Relaxed surfaces of NiCuP6 (Pn-3)

Miller indices refer to the conventional cell with roughly a = 7.9 Å. A slab's termination, or an adsorbate's site, needn't be the most stable one. Unless it was free, the lattice is the bulk crystal's, which may come from another functional.

A (110) slab with NH3 added as an adsorbate (Cu8H3NNi8P48), relaxed in r2SCAN with the first 46 atoms held:
68
Lattice="7.9251 0 0 0 11.2077 0 0 0 24.9116" pbc="T T F"
P 3.288 2.967 5.825
P 0.675 8.571 5.825
P 6.96 3.515 6.455
P 4.928 9.119 6.455
P 1.26 3.623 6.766
P 2.703 9.227 6.766
P 3.802 1.297 7.228
P 0.161 6.901 7.228
P 3.935 4.476 7.346
P 0.027 10.08 7.346
Cu 6.062 5.544 7.395
Cu 5.825 11.148 7.395
Ni 1.985 5.599 7.569
Ni 1.977 11.203 7.569
P 6.804 2.018 8.065
P 5.084 7.622 8.065
P 1.077 1.92 8.18
P 2.885 7.524 8.18
P 3.996 2.813 8.95
P 7.891 8.417 8.95
P 6.81 4.803 9.434
P 1.115 4.851 9.386
P 5.077 10.407 9.434
P 2.848 10.455 9.386
Cu 1.981 2.802 10.187
Ni 5.944 2.802 10.187
Cu 1.981 8.406 10.187
Ni 5.944 8.406 10.187
P 5.077 0.801 10.94
P 6.81 6.405 10.94
P 2.848 0.753 10.988
P 1.115 6.357 10.988
P 7.891 2.791 11.424
P 3.996 8.394 11.424
P 2.864 3.614 12.225
P 5.061 3.566 12.177
P 1.099 9.218 12.225
P 6.826 9.17 12.177
Ni 1.981 0 12.989
Cu 5.944 0 12.989
P 0.034 1.237 12.978
P 0.034 4.367 13
Ni 1.981 5.604 12.989
Cu 5.944 5.604 12.989
P 3.929 6.841 12.978
P 3.929 9.971 13
P 2.87 1.967 13.715
P 1.106 7.563 13.726
P 5.049 2.01 13.788
P 6.853 7.603 13.75
P 7.8 2.841 14.591
P 4.031 8.443 14.574
P 5.117 4.895 15.126
P 2.849 4.926 15.171
P 6.869 10.449 15.191
P 1.182 10.521 15.159
Cu 1.899 2.877 15.541
Ni 5.942 8.438 15.51
Cu 2.045 8.446 15.592
Ni 5.923 2.813 15.683
P 5.134 6.631 16.502
P 6.891 0.916 16.62
P 1.164 0.971 16.571
P 2.928 6.58 16.598
H 3.833 3.3 17.176
N 4.733 2.842 17.321
H 4.559 1.905 17.674
H 5.214 3.354 18.055
